Relaxed surfaces of YCo (I41/amd)

Miller indices refer to the conventional cell with roughly a = 4.6 Å, c = 16.0 Å. A slab's termination, or an adsorbate's site, needn't be the most stable one. Unless it was free, the lattice is the bulk crystal's, which may come from another functional.

A (211) slab (24 Co and 24 Y atoms, net moment 0.2 μB), relaxed in r2SCAN with the first 18 atoms held:
48
Lattice="8.6346 0 0 -3.6422 9.569 0 0 0 27.8281" pbc="T T F"
Y -0.299 4.268 11.712
Co 5.599 7.609 12.053
Y 6.505 1.381 12.394
Y -0.24 7.577 12.902
Co 3.71 0.864 13.069
Co 1.889 5.649 13.069
Co 6.206 5.649 13.069
Y 4.019 3.721 13.236
Y 0.915 0.348 13.744
Co 6.814 3.689 14.085
Y 4.077 7.029 14.426
Y 0.974 3.657 14.933
Co 3.103 1.729 15.1
Co 7.421 1.729 15.1
Co 1.282 6.513 15.1
Y 1.59 9.37 15.267
Y -1.513 5.997 15.775
Co 4.385 9.338 16.116
Y 0.903 2.585 7.893
Y 3.906 9.009 8.491
Y 1.174 5.894 8.853
Y 5.141 1.882 9.053
Co 3.013 3.84 9.081
Co -1.133 3.972 9.052
Co 1.393 8.644 9.22
Y -1.37 8.331 9.703
Co -0.705 1.882 9.92
Y 5.256 5.34 10.374
Co -3.621 9.534 10.947
Y 2.17 1.957 10.961
Co 4.313 0.063 11.067
Co 2.505 4.796 11.062
Y 2.801 7.643 11.352
Y 5.357 3.105 16.361
Y -1.429 9.211 16.739
Co 2.743 2.557 17.215
Y 2.839 5.43 17.209
Co 0.636 7.283 17.217
Co 5.068 7.448 17.214
Co 0.248 5.016 17.619
Co 4.239 0.906 17.858
Y 0.131 1.976 17.864
Co 5.322 5.437 18.17
Y 2.897 8.653 18.479
Co 6.26 1.865 18.582
Co 6.912 4.005 18.562
Y -1.286 6.792 19.216
Y 4.206 3.2 19.588
